Relaxed crystal structures

CuMg2GaS4 (Pmn21), relaxed in r2SCAN+rVV10:
{"group": "Pmn2_1", "cell": {"a": 7.727, "b": 6.679, "c": 6.323}, "sites": [["Mg", "4b", 0.2511, 0.3251, 0], ["Cu", "2a", 0, 0.8356, -0.0004], ["Ga", "2a", 0, 0.1686, 0.4989], ["S", "4b", 0.2478, 0.3251, 0.3864], ["S", "2a", 0, 0.8527, 0.3635], ["S", "2a", 0, 0.156, 0.8596]]}

Cu2ZnIn2S5 (C2221), relaxed in r2SCAN+rVV10:
{"group": "C222_1", "cell": {"a": 5.477, "b": 27.537, "c": 5.465}, "sites": [["In", "4b", 0, 0.9494, 0.25], ["Cu", "4b", 0, 0.1519, 0.25], ["In", "4b", 0, 0.3483, 0.25], ["Cu", "4b", 0, 0.5506, 0.25], ["Zn", "4b", 0, 0.7498, 0.25], ["S", "4a", 0.7205, 0, 0], ["S", "8c", 0.2498, 0.1012, 0.0293], ["S", "8c", 0.7645, 0.2023, 0.0138]]}

Cu2ZnSiSeS3 (Pc), relaxed in r2SCAN+rVV10:
{"group": "Pn", "cell": {"a": 7.425, "b": 6.403, "c": 6.207, "beta": 89.95}, "sites": [["Cu", "2a", 0.25, 0.3368, 0], ["Zn", "2a", 0.7244, 0.33, -0.0071], ["Cu", "2a", -0.0149, 0.8264, -0.007], ["Si", "2a", -0.0151, 0.1711, 0.4735], ["S", "2a", 0.2248, 0.3278, 0.3631], ["S", "2a", 0.7458, 0.3309, 0.3686], ["S", "2a", 0.9808, 0.8553, 0.3585], ["Se", "2a", -0.0086, 0.1731, 0.8401]]}
